Relaxed point defects in SnSi2O6 (C2/c)

Each is one defect in a periodic cell, named by the atoms that it adds and removes. Nearby atoms may have rearranged, and its site needn't be the most stable one. Unless it was free, the lattice is the bulk crystal's, which may come from another functional.

One interstitial As atom (AsO48Si16Sn8, charge -3), loosely relaxed in r2SCAN:
73
Lattice="-9.7028 0 0.0062 -1.7914 8.9182 5.0464 1.7914 8.9182 -5.0464" pbc="T T T"
O -4.501 8.931 -4.703
Si -1.547 8.269 -3.879
Sn -8.338 9.848 -3.777
O -0.139 11.127 -3.657
O -6.742 8.298 -3.532
O 0.037 8.295 -3.429
Si -5.134 8.635 -3.233
O -2.39 9.117 -2.766
O -7.376 12.821 -2.81
O -4.476 7.383 -2.52
O -0.637 13.353 -2.36
O -0.579 4.645 -2.346
O -7.524 6.337 -2.086
O -5.271 9.81 -2.144
O -3.156 5.026 -1.884
O -3.154 13.933 -1.883
O -7.892 9.969 -1.815
Si -7.27 4.879 -1.494
Si -7.353 13.841 -1.547
Sn -4.322 3.412 -1.371
O -2.912 11.275 -1.425
Si -1.644 5.284 -1.284
Si -2.43 9.752 -1.272
Si -1.615 14.114 -1.306
Sn -9.262 7.734 -1.163
Sn -4.485 12.451 -1.163
O -1.442 6.834 -1.075
O -5.824 2.193 -1.004
Si -6.488 9.988 -1.022
O -5.815 14.027 -0.986
O -5.755 4.886 -0.818
O -0.922 9.64 -0.658
O -6.047 11.424 -0.481
O -8.231 4.445 -0.267
O -8.244 13.179 -0.324
O -3.406 8.996 -0.211
O -1.512 4.486 0.131
O -6.467 8.89 0.181
O -1.487 13.451 0.163
O -8.539 1.997 0.661
O -3.954 3.8 0.664
O -3.946 12.848 0.743
O -3.866 6.638 0.898
O -8.466 10.827 0.872
As -8.698 15.42 1.011
O -3.909 15.698 0.979
Si -8.151 3.491 1.052
O -8.91 8.231 1.072
Si -8.105 12.352 1.076
Si -2.393 3.714 1.246
Sn -5.346 5.34 1.168
Si -3.383 8.145 1.161
Sn -10.158 9.856 1.322
Si -2.42 12.724 1.303
Sn -5.69 14.772 1.289
O -6.834 6.611 1.379
Si -7.32 8.144 1.376
O -1.885 11.228 1.56
O -6.65 3.714 1.716
O -6.664 12.714 1.749
O -1.841 8.297 1.764
O -4.312 8.87 2.279
O -9.152 12.81 2.269
O -7.143 8.805 2.859
O -9.732 6.284 2.957
O -9.645 9.539 3.308
O -4.547 11.184 3.44
O -3.119 6.747 3.711
Sn -11.004 7.694 3.714
Si -4.181 9.641 3.698
Si -8.112 9.601 3.9
O -2.655 9.5 4.301
O -5.215 9.053 4.796

One interstitial As atom (AsO48Si16Sn8, charge -1), loosely relaxed in r2SCAN:
73
Lattice="-9.7028 0 0.0062 -1.7914 8.9182 5.0464 1.7914 8.9182 -5.0464" pbc="T T T"
O -4.533 8.895 -4.788
O -7.022 8.268 -4.299
Si -1.48 7.95 -4.016
Sn -8.351 9.884 -3.776
Si -5.459 8.112 -3.723
O -4.998 6.589 -3.622
O -0.086 11.223 -3.509
O 0.016 8.214 -3.317
O -2.642 8.115 -2.864
O -3.404 10.526 -2.378
O -0.549 5.085 -2.333
O -0.487 13.628 -2.317
O -5.495 8.768 -2.247
O -3.055 5.223 -1.751
O -7.939 9.557 -1.759
Si -2.767 9.23 -1.702
O -2.991 13.916 -1.728
O -7.807 6.749 -1.382
O -1.15 9.466 -1.377
Si -7.249 14.054 -1.272
Sn -4.371 3.598 -1.172
Si -7.309 5.242 -1.225
Sn 0.389 8.006 -1.22
Si -6.355 9.623 -1.166
Sn -4.054 12.057 -1.233
Si -1.545 5.434 -1.107
Si -1.471 14.224 -1.149
O -5.815 11.115 -0.973
O -1.115 15.763 -0.953
O -5.847 2.304 -0.882
As -1.065 11.265 -0.794
O -1.182 6.931 -0.697
O -5.7 13.91 -0.738
O -5.741 5.152 -0.638
O -3.442 8.871 -0.27
O -8.193 4.434 -0.138
O -8.183 13.333 -0.141
O -1.422 4.492 0.19
O -6.358 8.859 0.25
O -1.381 13.442 0.3
O -3.597 15.375 0.569
O -3.9 3.951 0.812
O -8.881 8.435 0.757
O -3.856 12.728 0.884
O -8.549 2.123 1.087
O -3.846 6.712 1.164
Si -3.376 8.235 1.224
Sn -5.201 14.335 1.181
Si -8.137 3.66 1.288
Si -8.088 12.673 1.327
Si -2.323 3.834 1.355
Sn -5.368 5.465 1.39
Si -7.344 8.212 1.363
O -8.418 11.123 1.396
Sn -10.224 10.215 1.491
Si -2.333 12.881 1.544
O -6.925 6.671 1.571
O -1.833 8.421 1.822
O -6.595 3.846 1.877
O -6.535 12.832 1.879
O -4.284 9.065 2.287
O -1.812 11.56 2.262
O -9.137 4.347 2.361
O -9.051 13.462 2.373
O -7.223 8.962 2.791
O -9.688 9.559 3.367
O -9.541 6.656 3.558
O -4.641 11.289 3.645
Si -4.226 9.757 3.746
Sn -11.003 7.961 3.777
Si -8.111 9.715 3.916
O -2.674 9.572 4.329
O -5.157 9.001 4.853

One interstitial As atom (AsO48Si16Sn8, charge +1), loosely relaxed in r2SCAN:
73
Lattice="-9.7028 0 0.0062 -1.7914 8.9182 5.0464 1.7914 8.9182 -5.0464" pbc="T T T"
O -4.527 8.929 -4.8
O -7.02 8.31 -4.24
Si -1.547 8.169 -3.895
Sn 1.322 9.885 -3.778
Si -5.443 8.218 -3.678
O -5.008 6.694 -3.49
O -0.185 11.126 -3.463
O 0.005 8.292 -3.286
O -2.616 8.743 -2.803
O -0.546 4.698 -2.333
O -5.439 9.007 -2.274
O -0.574 13.457 -2.295
O -3.049 5.135 -1.741
O -7.957 9.591 -1.709
O -3.071 13.964 -1.736
O -7.728 6.675 -1.597
O -2.898 11.127 -1.528
Si -2.518 9.572 -1.429
Si -7.308 5.157 -1.314
Sn -9.247 7.869 -1.254
Si -7.261 14.218 -1.326
Sn -4.377 3.532 -1.218
Sn -4.406 12.4 -1.23
Si -1.507 5.256 -1.146
O -0.884 9.471 -1.075
Si -6.362 9.682 -1.135
Si -1.526 14.086 -1.143
O -5.915 2.306 -1.042
O -1.126 6.778 -0.881
O -5.933 11.204 -0.933
O -1.086 15.583 -0.833
O -5.754 5.074 -0.71
O -5.728 14.033 -0.724
As 0.071 11.207 -0.523
O -8.256 4.5 -0.18
O -3.32 8.923 -0.185
O -8.234 13.641 -0.141
O -1.45 4.395 0.217
O -6.328 8.832 0.228
O -1.463 13.12 0.205
O -8.849 8.316 0.721
O -8.222 11.23 0.744
O -3.963 3.86 0.781
O -3.981 12.813 0.762
O -3.681 15.548 0.898
O -8.65 2.192 1.049
O -3.808 6.627 1.059
Si -8.226 3.719 1.234
Si -3.396 8.153 1.23
Si -8.03 12.774 1.209
Si -2.4 3.735 1.343
Sn -5.348 5.429 1.301
Si -7.315 8.163 1.339
Sn -5.245 14.437 1.282
Si -2.482 12.644 1.436
Sn -0.712 9.927 1.535
O -6.885 6.633 1.558
O -6.659 3.838 1.816
O -6.535 12.88 1.83
O -1.853 8.256 1.883
O -2.263 11.134 1.888
O -4.328 8.896 2.321
O -9.151 4.426 2.367
O -9.09 13.208 2.351
O -7.271 8.97 2.734
O -9.747 9.575 3.39
O -9.48 6.819 3.482
O -4.643 11.243 3.55
Si -4.252 9.705 3.715
Sn -11.077 7.893 3.891
Si -8.144 9.694 3.88
O -2.701 9.508 4.323
O -5.2 9.029 4.843

One interstitial As atom (AsO48Si16Sn8, charge +3), loosely relaxed in r2SCAN:
73
Lattice="-9.7028 0 0.0062 -1.7914 8.9182 5.0464 1.7914 8.9182 -5.0464" pbc="T T T"
O -4.633 8.886 -4.845
O -7.117 8.089 -4.236
Si -1.598 8.145 -3.899
Sn 1.342 10.033 -3.794
Si -5.435 8.136 -3.682
O -5.043 6.614 -3.497
O -0.243 11.12 -3.486
O 0.083 8.094 -3.343
O -2.404 8.875 -2.728
O -0.538 4.65 -2.399
O -0.538 13.512 -2.369
O -5.46 8.963 -2.32
O -3.05 5.088 -1.799
O -7.876 6.688 -1.754
O -7.95 9.507 -1.822
O -3.056 14.055 -1.791
O -2.871 11.248 -1.571
Si -2.467 9.722 -1.351
Sn -4.38 3.503 -1.262
Si -7.299 5.173 -1.316
Sn -4.433 12.424 -1.294
Si -7.314 14.148 -1.348
Si -1.498 5.235 -1.208
Si -6.377 9.69 -1.197
Si -1.511 14.09 -1.24
Sn 0.388 8.035 -1.12
O -5.941 2.325 -0.985
O -1.09 6.767 -0.969
O -5.981 11.222 -1.047
O -5.756 5.136 -0.767
O -5.761 14.007 -0.755
O -0.948 15.606 -0.792
O -0.901 9.61 -0.744
O -8.271 4.575 -0.198
O -3.422 9.028 -0.246
O -8.27 13.535 -0.172
O -1.433 4.37 0.154
O -6.351 8.892 0.196
O -1.468 13.33 0.191
O -3.96 3.892 0.726
O -3.978 12.758 0.713
O -8.822 8.349 0.81
O -8.564 2.195 0.948
O -8.593 11.126 0.944
O -3.776 15.542 0.94
O -3.756 6.675 0.995
Si -3.375 8.217 1.141
Si -8.197 3.747 1.197
Sn -5.301 5.478 1.243
Si -8.158 12.637 1.17
Sn -5.301 14.322 1.247
Si -2.402 3.75 1.292
Sn -0.455 9.996 1.254
Si -2.444 12.641 1.32
As -0.464 15.496 1.258
Si -7.238 8.213 1.368
O -6.854 6.669 1.485
O -2.011 11.136 1.581
O -1.792 8.352 1.702
O -6.639 3.892 1.763
O -6.625 12.755 1.777
O -9.166 4.384 2.325
O -4.263 8.871 2.328
O -9.133 13.352 2.286
O -7.195 8.998 2.77
O -9.713 9.604 3.257
O -9.52 6.764 3.48
O -4.622 11.222 3.531
Sn -1.299 8.028 3.628
Si -4.231 9.691 3.708
Si -8.146 9.716 3.862
O -2.66 9.507 4.334
O -5.153 8.993 4.845

One interstitial As atom (AsO48Si16Sn8, charge -2, atomic moments summing to 0.7 μB), loosely relaxed in r2SCAN:
73
Lattice="-9.7028 0 0.0062 -1.7914 8.9182 5.0464 1.7914 8.9182 -5.0464" pbc="T T T"
O -4.502 8.933 -4.736
Si -1.507 8.245 -3.834
Sn -8.291 9.878 -3.811
O -6.799 8.403 -3.621
O -0.128 11.085 -3.645
O 0.069 8.343 -3.251
Si -5.18 8.645 -3.283
O -2.394 9.096 -2.772
O -7.425 12.692 -2.778
O -4.55 7.418 -2.518
O -0.555 4.562 -2.342
O -0.641 13.287 -2.348
O -5.328 9.826 -2.186
O -3.15 13.914 -1.878
O -3.091 5.08 -1.788
O -7.945 9.663 -1.692
Si -7.369 13.825 -1.598
O -7.804 6.634 -1.534
Sn -4.331 3.451 -1.378
Si -7.363 5.098 -1.365
O -2.931 11.259 -1.425
Si -1.544 5.251 -1.256
Si -2.46 9.745 -1.298
Si -1.611 14.074 -1.307
Sn -9.251 7.975 -1.242
Sn -4.527 12.453 -1.162
O -5.819 14.01 -1.17
O -5.851 2.187 -1.064
O -1.11 6.784 -1.033
Si -6.458 9.938 -0.995
O -5.8 4.979 -0.804
O -0.903 9.569 -0.714
O -6.131 11.415 -0.522
O -8.261 13.311 -0.285
O -8.279 4.447 -0.206
O -3.386 8.963 -0.226
O -1.469 4.477 0.174
O -6.341 8.87 0.215
O -1.494 13.416 0.16
O -8.513 1.99 0.624
O -3.946 3.778 0.658
O -8.812 8.265 0.744
O -3.958 12.777 0.738
As -8.716 15.528 0.825
O -3.867 6.625 0.9
O -8.617 10.988 0.944
Si -8.153 3.48 1.076
O -3.735 15.65 1.107
Si -2.382 3.686 1.244
Sn -5.34 5.307 1.183
Si -3.395 8.127 1.154
Si -8.187 12.51 1.158
Si -7.257 8.1 1.323
Sn -0.486 9.867 1.298
Si -2.437 12.689 1.287
Sn -5.625 14.809 1.293
O -6.833 6.574 1.388
O -1.926 11.176 1.535
O -6.641 3.672 1.707
O -1.817 8.274 1.711
O -6.707 12.665 1.792
O -4.277 8.881 2.284
O -9.194 13.156 2.299
O -9.761 6.224 2.769
O -7.21 8.777 2.792
O -9.653 9.398 3.244
O -4.552 11.169 3.515
Sn -10.976 7.602 3.606
O -3.093 6.71 3.657
Si -4.147 9.631 3.714
Si -8.123 9.593 3.87
O -2.617 9.408 4.311
O -5.134 8.985 4.828

One interstitial As atom (AsO48Si16Sn8, atomic moments summing to 0.6 μB), loosely relaxed in r2SCAN:
73
Lattice="-9.7028 0 0.0062 -1.7914 8.9182 5.0464 1.7914 8.9182 -5.0464" pbc="T T T"
O -4.51 8.821 -4.834
O -7.016 8.295 -4.283
Si -1.559 8.123 -3.957
Sn 1.335 9.869 -3.806
Si -5.45 8.168 -3.707
O -5.046 6.639 -3.489
O -0.147 11.172 -3.527
O -0.015 8.258 -3.331
O -2.681 8.629 -2.876
O -0.572 4.831 -2.333
O -5.395 8.979 -2.306
O -0.567 13.542 -2.306
O -7.903 9.472 -1.81
O -3.065 5.179 -1.72
O -3.048 11.055 -1.697
O -3.077 13.963 -1.738
O -7.729 6.73 -1.49
Si -2.63 9.518 -1.534
Si -7.31 5.211 -1.258
Sn 0.439 7.92 -1.264
O -0.981 9.489 -1.294
Si -7.336 14.054 -1.257
Sn -4.372 3.53 -1.181
Si -6.356 9.639 -1.18
Sn -4.433 12.386 -1.212
Si -1.535 14.179 -1.152
Si -1.528 5.337 -1.134
O -5.972 11.173 -0.95
O -5.831 2.244 -0.857
O -1.161 6.862 -0.855
O -1.131 15.704 -0.942
As -0.235 11.143 -0.832
O -5.752 5.081 -0.669
O -5.77 13.963 -0.695
O -8.259 4.502 -0.156
O -3.345 8.917 -0.228
O -8.222 13.289 -0.116
O -1.435 4.469 0.219
O -6.314 8.829 0.207
O -1.479 13.344 0.244
O -8.833 8.333 0.719
O -3.934 3.901 0.797
O -3.951 12.77 0.784
O -3.72 15.513 0.798
O -8.622 2.169 1.032
O -3.794 6.672 1.085
Si -8.22 3.699 1.244
Si -3.331 8.196 1.219
Si -2.368 3.793 1.346
Sn -5.33 5.454 1.324
Si -7.297 8.172 1.325
Sn -5.266 14.401 1.292
Si -8.079 12.632 1.362
Si -2.416 12.743 1.449
O -6.884 6.634 1.534
Sn -10.154 10.109 1.495
O -8.315 11.074 1.477
O -6.668 3.858 1.836
O -1.79 8.348 1.824
O -6.538 12.864 1.886
O -2.026 11.292 1.962
O -4.276 8.974 2.283
O -9.179 4.353 2.379
O -9.104 13.368 2.374
O -7.207 8.914 2.757
O -9.682 9.53 3.376
O -9.588 6.649 3.607
O -4.613 11.278 3.558
Si -4.221 9.737 3.698
Sn -11.047 7.947 3.803
Si -8.089 9.662 3.886
O -2.676 9.554 4.304
O -5.175 9.035 4.81

One interstitial As atom (AsO48Si16Sn8, charge +2, atomic moments summing to 0.6 μB), loosely relaxed in r2SCAN:
73
Lattice="-9.7028 0 0.0062 -1.7914 8.9182 5.0464 1.7914 8.9182 -5.0464" pbc="T T T"
O -4.515 8.869 -4.809
O -7.017 8.287 -4.276
Si -1.571 8.18 -3.824
Sn -8.343 9.843 -3.78
Si -5.446 8.146 -3.7
O -5.055 6.602 -3.542
O -0.125 11.19 -3.311
O -0.009 8.335 -3.227
O -2.515 8.837 -2.687
O -0.566 4.529 -2.293
O -5.416 8.929 -2.292
O -0.567 13.429 -2.246
O -3.076 5.082 -1.751
O -3.097 13.989 -1.757
O -7.922 9.513 -1.742
O -7.721 6.727 -1.511
O -2.868 11.179 -1.493
Si -7.324 5.201 -1.274
Si -2.49 9.638 -1.296
Si -7.261 14.178 -1.308
Sn -4.416 3.5 -1.225
Si -1.513 5.214 -1.18
Sn -9.261 7.902 -1.226
Si -6.332 9.621 -1.162
As 0.396 11.696 -1.205
Sn -4.418 12.372 -1.227
Si -1.584 14.198 -1.146
O -5.962 2.302 -0.996
O -5.954 11.162 -0.964
O -1.126 15.704 -0.991
O -1.113 6.743 -0.949
O -5.761 5.075 -0.704
O -0.887 9.547 -0.724
O -5.746 13.979 -0.696
O -8.269 4.522 -0.157
O -3.39 8.944 -0.156
O -8.271 13.409 -0.205
O -1.468 4.407 0.226
O -6.308 8.822 0.233
O -1.468 13.376 0.235
O -3.983 3.843 0.791
O -8.821 8.33 0.769
O -3.956 12.759 0.766
O -8.72 11.178 0.861
O -8.657 2.191 1.048
O -3.739 15.563 0.999
O -3.791 6.618 1.083
Si -8.224 3.715 1.236
Si -3.385 8.156 1.249
Si -2.437 3.769 1.318
Sn -5.362 5.442 1.296
Sn -0.487 9.828 1.34
Si -8.186 12.672 1.277
Sn -5.265 14.359 1.293
Si -7.261 8.176 1.37
Si -2.398 12.643 1.359
O -1.952 11.122 1.54
O -6.893 6.639 1.596
O -6.668 3.84 1.826
O -1.813 8.286 1.828
O -6.641 12.75 1.803
O -9.163 4.427 2.364
O -4.31 8.889 2.354
O -9.158 13.307 2.37
O -7.217 9.016 2.741
O -9.712 9.549 3.314
O -9.52 6.762 3.576
O -4.654 11.229 3.598
Sn -1.356 7.962 3.821
Si -4.269 9.686 3.75
Si -8.139 9.677 3.894
O -2.699 9.556 4.336
O -5.196 9.02 4.896
